Relaxed structures: Pnma Sb2Se3(100) on Fd-3m MgAl2O4(110)

2 cells of Sb2Se3(100) on 2 of MgAl2O4(110), with [010] along [001]; the film is strained by +1.0% and −2.0% in the plane and +0.8% along its normal. The learned potential PET-MAD placed the film on the substrate, for up to three pairs of terminations. DFT then relaxed up to 6 Å on each side of the interface, with the rest of the substrate held and the rest of the film rigid, and the same atoms of each slab alone.

The strained slab of Pnma Sb2Se3(100) alone (32 Sb and 48 Se atoms), relaxed in r2SCAN+rVV10:
80
Lattice="0 8.0617 0 -11.401 0 0 0 0 38.4" pbc="T T F"
Se -11.215 0.639 7.517
Se -11.215 4.67 7.518
Se -8.211 2.655 8.366
Sb -1.48 2.656 8.387
Se -8.212 6.686 8.366
Sb -1.481 6.685 8.386
Se -3.518 0.639 9.549
Se -3.517 4.67 9.548
Sb -9.43 0.64 9.627
Sb -9.425 4.67 9.629
Sb -5.683 2.653 10.498
Sb -5.683 6.685 10.497
Se -0.505 2.654 10.764
Se -0.505 6.686 10.763
Se -7.121 0.639 11.614
Se -7.122 4.67 11.613
Sb -2.393 0.64 11.88
Sb -2.399 4.671 11.883
Se -4.213 2.654 12.695
Se -4.213 6.685 12.695
Se -9.899 0.641 13.629
Se -9.899 4.672 13.629
Sb -8.124 2.635 14.414
Sb -8.124 6.666 14.414
Se -1.387 2.652 14.629
Se -1.387 6.683 14.629
Se -6.215 0.644 15.536
Se -6.215 4.675 15.536
Sb -0.047 0.637 15.819
Sb -0.047 4.668 15.819
Sb -3.931 2.646 16.507
Sb -3.931 6.676 16.507
Se -9.189 2.643 16.791
Se -9.189 6.674 16.791
Se -2.61 0.631 17.708
Se -2.61 4.662 17.708
Sb -7.266 0.643 17.921
Sb -7.266 4.674 17.921
Se -5.493 2.641 18.695
Se -5.493 6.672 18.695
Se -11.194 0.621 19.673
Se -11.194 4.651 19.673
Sb -1.565 2.656 20.462
Sb -1.565 6.686 20.462
Se -8.302 2.649 20.674
Se -8.302 6.68 20.674
Se -3.484 0.629 21.581
Se -3.484 4.66 21.581
Sb -9.64 0.628 21.86
Sb -9.64 4.659 21.86
Sb -5.756 2.65 22.554
Sb -5.756 6.681 22.554
Se -0.504 2.661 22.841
Se -0.504 6.692 22.841
Se -7.085 0.636 23.749
Se -7.085 4.667 23.749
Sb -2.425 0.629 23.96
Sb -2.425 4.66 23.96
Se -4.197 2.657 24.742
Se -4.197 6.688 24.742
Se -9.899 0.641 25.718
Se -9.899 4.672 25.718
Sb -8.099 2.657 26.543
Sb -8.099 6.688 26.543
Se -1.431 2.659 26.784
Se -1.431 6.689 26.784
Se -6.202 0.645 27.649
Se -6.202 4.675 27.649
Sb -11.392 0.642 27.911
Sb -11.392 4.672 27.911
Sb -3.726 2.656 28.8
Sb -3.726 6.687 28.8
Se -9.245 2.662 28.864
Se -9.245 6.693 28.864
Sb -7.183 0.64 30.029
Sb -7.183 4.671 30.029
Se -2.502 0.644 30.053
Se -2.502 4.675 30.053
Se -5.521 2.657 30.908
Se -5.521 6.688 30.908
